Relaxed crystal structures

NaCaN4 (I41/amd), relaxed in r2SCAN:
{"group": "I4_1/amd", "origin": 1, "cell": {"a": 5.077, "c": 11.919}, "sites": [["Ca", "4a", 0, 0, 0], ["Na", "4b", 0, 0, 0.5], ["N", "8e", 0, 0, 0.1977], ["N", "8e", 0, 0, 0.2994]]}

NaCaN4 (I41/amd), relaxed in PBEsol:
{"group": "I4_1/amd", "origin": 1, "cell": {"a": 5.041, "c": 11.803}, "sites": [["Ca", "4a", 0, 0, 0], ["Na", "4b", 0, 0, 0.5], ["N", "8e", 0, 0, 0.1971], ["N", "8e", 0, 0, 0.2997]]}

Li2Ca3N6 (P63/mcm), relaxed in r2SCAN:
{"group": "P6_3/mcm", "cell": {"a": 8.111, "c": 4.76}, "sites": [["Li", "4d", "1/3", "2/3", 0], ["Ca", "6g", 0.3204, 0, 0.25], ["N", "12j", 0.6532, 0.0927, 0.25]]}

LiCaN4 (P4/mmm), relaxed in r2SCAN:
{"group": "P4/mmm", "cell": {"a": 3.986, "c": 4.39}, "sites": [["Ca", "1a", 0, 0, 0], ["Li", "1d", 0.5, 0.5, 0.5], ["N", "4i", 0, 0.5, 0.3628]]}

LiCa2N8 (P4/mmm), relaxed in r2SCAN:
{"group": "P4/mmm", "cell": {"a": 5.583, "c": 4.388}, "sites": [["Li", "1b", 0, 0, 0.5], ["Ca", "2f", 0, 0.5, 0], ["N", "8r", 0.2551, 0.2551, 0.3657]]}

NaCaN4 (P4/mmm), relaxed in PBEsol:
{"group": "P4/mmm", "cell": {"a": 4.383, "c": 4.191}, "sites": [["Ca", "1a", 0, 0, 0], ["Na", "1d", 0.5, 0.5, 0.5], ["N", "4i", 0, 0.5, 0.3553]]}

KCa3N12 (P6/mmm), relaxed in PBEsol:
{"group": "P6/mmm", "cell": {"a": 7.526, "c": 4.272}, "sites": [["K", "1a", 0, 0, 0], ["Ca", "3f", 0.5, 0, 0], ["N", "12o", 0.2067, 0.4134, 0.3626]]}

Ca4N2F (P4/mmm), relaxed in r2SCAN:
{"group": "P4/mmm", "cell": {"a": 5.055, "c": 4.797}, "sites": [["Ca", "1a", 0, 0, 0], ["Ca", "1c", 0.5, 0.5, 0], ["Ca", "2e", 0, 0.5, 0.5], ["N", "2f", 0, 0.5, 0], ["F", "1b", 0, 0, 0.5]]}

KCa3N12 (P6/mmm), relaxed in r2SCAN:
{"group": "P6/mmm", "cell": {"a": 7.622, "c": 4.278}, "sites": [["K", "1a", 0, 0, 0], ["Ca", "3f", 0.5, 0, 0], ["N", "12o", 0.2066, 0.4132, 0.3633]]}

CaN4 (I4/mmm), relaxed in r2SCAN:
{"group": "I4/mmm", "cell": {"a": 3.947, "c": 8.653}, "sites": [["Ca", "2a", 0, 0, 0], ["N", "8g", 0, 0.5, 0.1832]]}
